Relaxed structures: P63/mmc WSe2(0001) on Fd-3m MgAl2O4(111)

6 cells of WSe2(0001) on 2 of MgAl2O4(111), with [1-100] along [1-10]; the film is strained by −0.2% and −0.2% in the plane and +0.5% along its normal. The learned potential PET-MAD placed the film on the substrate, for up to three pairs of terminations. DFT then relaxed up to 6 Å on each side of the interface, with the rest of the substrate held and the rest of the film rigid, and the same atoms of each slab alone.

The strained slab of P63/mmc WSe2(0001) alone (48 Se and 24 W atoms), relaxed in r2SCAN+rVV10:
72
Lattice="-2.8502 4.9368 0 -8.5507 -4.9368 0 0 0 38.4" pbc="T T F"
Se -8.551 -1.658 7.619
Se -5.701 -0.012 7.619
Se -8.551 1.633 7.618
Se -2.851 1.633 7.619
Se -5.701 3.279 7.619
Se -2.851 4.925 7.619
W -6.651 -1.658 9.286
W -9.501 -0.012 9.286
W -3.8 -0.012 9.286
W -6.651 1.633 9.286
W -0.95 1.633 9.286
W -3.801 3.279 9.286
Se -8.551 -1.658 10.955
Se -5.701 -0.013 10.955
Se -8.551 1.633 10.955
Se -2.851 1.633 10.955
Se -5.701 3.279 10.955
Se -2.85 4.924 10.955
Se -6.659 -1.667 14.244
Se -9.509 -0.021 14.244
Se -3.808 -0.021 14.244
Se -6.659 1.625 14.244
Se -0.958 1.625 14.244
Se -3.808 3.27 14.244
W -8.56 -1.666 15.914
W -5.71 -0.02 15.914
W -8.56 1.625 15.914
W -2.859 1.625 15.914
W -5.71 3.271 15.914
W -2.859 4.917 15.914
Se -6.659 -1.666 17.584
Se -9.509 -0.02 17.584
Se -3.809 -0.02 17.584
Se -6.659 1.626 17.584
Se -0.958 1.625 17.584
Se -3.809 3.271 17.584
Se -8.56 -1.668 20.814
Se -5.71 -0.022 20.814
Se -8.56 1.624 20.814
Se -2.86 1.623 20.814
Se -5.71 3.269 20.814
Se -2.86 4.915 20.814
W -6.66 -1.668 22.483
W -9.51 -0.023 22.483
W -3.809 -0.022 22.483
W -6.66 1.623 22.483
W -0.959 1.623 22.483
W -3.809 3.269 22.483
Se -8.56 -1.668 24.152
Se -5.709 -0.023 24.152
Se -8.56 1.623 24.152
Se -2.859 1.623 24.152
Se -5.709 3.268 24.152
Se -2.859 4.914 24.152
Se -6.652 -1.67 27.468
Se -9.503 -0.025 27.468
Se -3.802 -0.025 27.468
Se -6.652 1.621 27.468
Se -0.952 1.621 27.468
Se -3.802 3.267 27.468
W -8.554 -1.669 29.131
W -5.703 -0.023 29.131
W -8.554 1.622 29.131
W -2.853 1.622 29.131
W -5.703 3.268 29.131
W -2.853 4.914 29.131
Se -6.651 -1.669 30.798
Se -9.501 -0.023 30.798
Se -3.8 -0.023 30.798
Se -6.651 1.623 30.798
Se -0.95 1.623 30.798
Se -3.8 3.268 30.798
